Relaxed structures: Zn5STe4

Films of Zn5STe4 with (100) faces were cut to different thicknesses. Each has the bulk's composition, and bare surfaces. Indices refer to the conventional cell of the ordered crystal (Imm2). On the cubic axes of the simpler crystal in which S and Te aren't told apart, (100) is of the type {110}. The in-plane lattice was held at the bulk's, and all atoms relaxed.

The (100) surface of Zn5STe4 (Imm2), 4.2 Å film, relaxed in HSE06:
20
Lattice="5.9752 0 0 0 21.2725 0 0 0 15.0976" pbc="T T F"
Te 1.485 8.475 6.028
Te 1.485 12.797 6.028
Te 1.467 4.107 6.279
Te 1.467 17.166 6.279
S 1.491 0 6.873
Zn 2.63 10.636 6.923
Zn 2.517 6.342 7.129
Zn 2.517 14.93 7.129
Zn 2.479 1.994 7.445
Zn 2.479 19.279 7.445
Zn 5.467 8.643 7.653
Zn 5.467 12.63 7.653
Zn 5.505 4.294 7.968
Zn 5.505 16.978 7.968
Zn 5.617 0 8.175
S 4.478 10.636 8.225
Te 4.455 6.529 8.818
Te 4.455 14.743 8.818
Te 4.473 2.161 9.069
Te 4.473 19.112 9.069

The (100) surface of Zn5STe4 (Imm2), 4.2 Å film, relaxed in PBEsol:
20
Lattice="5.894 0 0 0 20.9995 0 0 0 15.0976" pbc="T T F"
Te 1.468 8.365 6.028
Te 1.468 12.635 6.028
Te 1.449 4.049 6.279
Te 1.449 16.951 6.279
S 1.469 0 6.855
Zn 2.596 10.5 6.937
Zn 2.48 6.257 7.142
Zn 2.48 14.743 7.142
Zn 2.442 1.966 7.46
Zn 2.442 19.034 7.46
Zn 5.389 8.534 7.637
Zn 5.389 12.466 7.637
Zn 5.427 4.243 7.955
Zn 5.427 16.757 7.955
Zn 5.543 0 8.161
S 4.416 10.5 8.243
Te 4.396 6.451 8.819
Te 4.396 14.548 8.819
Te 4.415 2.135 9.07
Te 4.415 18.864 9.07

The (100) surface of Zn5STe4 (Imm2), 4.2 Å film, relaxed in r2SCAN:
20
Lattice="5.9394 0 0 0 21.1634 0 0 0 15.0976" pbc="T T F"
Te 1.479 8.432 6.039
Te 1.479 12.731 6.039
Te 1.461 4.085 6.278
Te 1.461 17.078 6.278
S 1.484 0 6.867
Zn 2.613 10.582 6.939
Zn 2.501 6.307 7.138
Zn 2.501 14.856 7.138
Zn 2.46 1.983 7.447
Zn 2.46 19.181 7.447
Zn 5.43 8.599 7.651
Zn 5.43 12.564 7.651
Zn 5.471 4.275 7.959
Zn 5.471 16.889 7.959
Zn 5.582 0 8.158
S 4.454 10.582 8.23
Te 4.43 6.496 8.82
Te 4.43 14.667 8.82
Te 4.448 2.15 9.059
Te 4.448 19.014 9.059

The (100) surface of Zn5STe4 (Imm2), 6.3 Å film, relaxed in HSE06:
30
Lattice="5.9752 0 0 0 21.2725 0 0 0 17.1952" pbc="T T F"
Te 1.231 4.154 6.231
Te 1.231 17.118 6.231
Te 1.309 8.583 6.302
Te 1.309 12.689 6.302
S 1.323 0 6.571
Zn 2.441 1.961 6.905
Zn 2.468 6.335 6.879
Zn 2.468 14.938 6.879
Zn 2.441 19.311 6.905
Zn 2.728 10.636 7.018
Zn 0.133 0 8.598
Te 4.425 2.076 8.598
Zn 5.972 4.248 8.598
Te 4.43 6.43 8.598
Zn 5.911 8.69 8.598
S 4.448 10.636 8.598
Zn 5.911 12.583 8.598
Te 4.43 14.843 8.598
Zn 5.972 17.024 8.598
Te 4.425 19.197 8.598
Zn 2.728 10.636 10.177
Zn 2.441 1.961 10.29
Zn 2.468 6.335 10.317
Zn 2.468 14.938 10.317
Zn 2.441 19.311 10.29
S 1.323 0 10.624
Te 1.309 8.583 10.893
Te 1.309 12.689 10.893
Te 1.231 4.154 10.965
Te 1.231 17.118 10.965

The (100) surface of Zn5STe4 (Imm2), 6.3 Å film, relaxed in PBEsol:
30
Lattice="5.894 0 0 0 20.9995 0 0 0 17.1952" pbc="T T F"
Te 1.207 4.096 6.244
Te 1.207 16.903 6.244
Te 1.28 8.474 6.318
Te 1.28 12.526 6.318
S 1.295 0 6.573
Zn 2.419 6.25 6.931
Zn 2.419 14.75 6.931
Zn 2.401 1.934 6.957
Zn 2.401 19.065 6.957
Zn 2.678 10.5 7.068
Zn 0.159 0 8.598
Te 4.389 2.053 8.598
Zn 0.023 4.204 8.598
Te 4.387 6.354 8.598
Zn 5.844 8.588 8.598
S 4.404 10.5 8.598
Zn 5.844 12.411 8.598
Te 4.387 14.645 8.598
Zn 0.023 16.796 8.598
Te 4.389 18.947 8.598
Zn 2.678 10.5 10.128
Zn 2.401 1.934 10.239
Zn 2.401 19.065 10.239
Zn 2.419 6.25 10.264
Zn 2.419 14.75 10.264
S 1.295 0 10.622
Te 1.28 8.474 10.877
Te 1.28 12.526 10.877
Te 1.207 4.096 10.951
Te 1.207 16.903 10.951

The (100) surface of Zn5STe4 (Imm2), 6.3 Å film, relaxed in r2SCAN:
30
Lattice="5.9394 0 0 0 21.1634 0 0 0 17.1952" pbc="T T F"
Te 1.226 4.13 6.236
Te 1.226 17.033 6.236
Te 1.301 8.538 6.31
Te 1.301 12.626 6.31
S 1.315 0 6.578
Zn 2.419 1.95 6.933
Zn 2.444 6.3 6.906
Zn 2.444 14.864 6.906
Zn 2.419 19.213 6.933
Zn 2.703 10.582 7.045
Zn 0.14 0 8.598
Te 4.407 2.067 8.598
Zn 0.009 4.23 8.598
Te 4.409 6.398 8.598
Zn 5.88 8.649 8.598
S 4.427 10.582 8.598
Zn 5.88 12.514 8.598
Te 4.409 14.765 8.598
Zn 0.009 16.934 8.598
Te 4.407 19.096 8.598
Zn 2.703 10.582 10.15
Zn 2.419 1.95 10.262
Zn 2.444 6.3 10.289
Zn 2.444 14.864 10.289
Zn 2.419 19.213 10.262
S 1.315 0 10.618
Te 1.301 8.538 10.886
Te 1.301 12.626 10.886
Te 1.226 4.13 10.96
Te 1.226 17.033 10.96

The (100) surface of Zn5STe4 (Imm2), 8.4 Å film, relaxed in HSE06:
40
Lattice="5.9752 0 0 0 21.2725 0 0 0 19.2928" pbc="T T F"
Te 1.243 4.116 6.174
Te 1.309 8.578 6.178
Te 1.309 12.694 6.178
Te 1.243 17.156 6.174
S 1.305 0 6.689
Zn 2.389 6.327 6.912
Zn 2.389 14.945 6.912
Zn 2.411 1.964 7.048
Zn 2.411 19.309 7.048
Zn 2.645 10.636 7.059
Zn 5.871 4.252 8.434
Zn 5.794 8.688 8.352
Zn 5.794 12.585 8.352
Zn 5.871 17.021 8.434
Te 4.359 6.434 8.603
S 4.394 10.636 8.576
Te 4.359 14.839 8.603
Zn 0.089 0 8.658
Te 4.376 2.068 8.734
Te 4.376 19.205 8.734
Te 1.389 8.569 10.559
Zn 3.076 10.636 10.635
Te 1.389 12.704 10.559
S 1.406 0 10.717
Te 1.372 4.202 10.69
Te 1.372 17.07 10.69
Zn 2.806 1.949 10.941
Zn 2.883 6.384 10.859
Zn 2.883 14.888 10.859
Zn 2.806 19.324 10.941
Zn 5.632 0 12.234
Zn 5.398 8.672 12.245
Zn 5.398 12.6 12.245
Zn 5.376 4.309 12.381
Zn 5.376 16.964 12.381
S 4.293 10.636 12.603
Te 4.297 2.058 13.115
Te 4.231 6.52 13.119
Te 4.231 14.753 13.119
Te 4.297 19.214 13.115

The (100) surface of Zn5STe4 (Imm2), 8.4 Å film, relaxed in PBEsol:
40
Lattice="5.894 0 0 0 20.9995 0 0 0 19.2928" pbc="T T F"
Te 1.218 4.056 6.199
Te 1.285 8.469 6.206
Te 1.285 12.531 6.206
Te 1.218 16.943 6.199
S 1.27 0 6.704
Zn 2.338 6.241 6.969
Zn 2.338 14.759 6.969
Zn 2.367 1.935 7.107
Zn 2.596 10.5 7.116
Zn 2.367 19.064 7.107
Zn 5.724 8.581 8.37
Zn 5.724 12.418 8.37
Zn 5.806 4.203 8.45
Zn 5.806 16.796 8.45
Te 4.309 6.355 8.619
S 4.345 10.5 8.594
Te 4.309 14.644 8.619
Zn 0.104 0 8.679
Te 4.329 2.043 8.753
Te 4.329 18.956 8.753
Te 1.382 8.456 10.539
Te 1.382 12.543 10.539
Zn 3.051 10.5 10.614
S 1.398 0 10.699
Te 1.362 4.145 10.674
Te 1.362 16.855 10.674
Zn 2.859 6.296 10.843
Zn 2.859 14.703 10.843
Zn 2.777 1.918 10.923
Zn 2.777 19.081 10.923
Zn 5.543 0 12.177
Zn 5.314 8.564 12.186
Zn 5.314 12.435 12.186
Zn 5.285 4.259 12.324
Zn 5.285 16.74 12.324
S 4.217 10.5 12.588
Te 4.232 2.031 13.087
Te 4.165 6.444 13.094
Te 4.165 14.556 13.094
Te 4.232 18.968 13.087

The (100) surface of Zn5STe4 (Imm2), 8.4 Å film, relaxed in r2SCAN:
40
Lattice="5.9394 0 0 0 21.1634 0 0 0 19.2928" pbc="T T F"
Te 1.234 4.092 6.185
Te 1.301 8.533 6.193
Te 1.301 12.63 6.193
Te 1.234 17.071 6.185
S 1.292 0 6.702
Zn 2.363 6.292 6.939
Zn 2.363 14.872 6.939
Zn 2.385 1.952 7.075
Zn 2.623 10.582 7.085
Zn 2.385 19.211 7.075
Zn 5.845 4.232 8.444
Zn 5.765 8.646 8.365
Zn 5.765 12.518 8.365
Zn 5.845 16.931 8.444
Te 4.338 6.402 8.604
S 4.372 10.582 8.582
Te 4.338 14.762 8.604
Zn 0.094 0 8.669
Te 4.355 2.058 8.734
Te 4.355 19.106 8.734
Te 1.385 8.524 10.559
Zn 3.064 10.582 10.623
Te 1.385 12.639 10.559
S 1.402 0 10.71
Te 1.368 4.18 10.689
Te 1.368 16.983 10.689
Zn 2.876 6.35 10.848
Zn 2.876 14.814 10.848
Zn 2.795 1.936 10.928
Zn 2.795 19.228 10.928
Zn 5.592 0 12.208
Zn 5.355 8.629 12.218
Zn 5.355 12.534 12.218
Zn 5.333 4.29 12.354
Zn 5.333 16.873 12.354
S 4.262 10.582 12.591
Te 4.271 2.049 13.099
Te 4.204 6.489 13.108
Te 4.204 14.674 13.108
Te 4.271 19.115 13.099
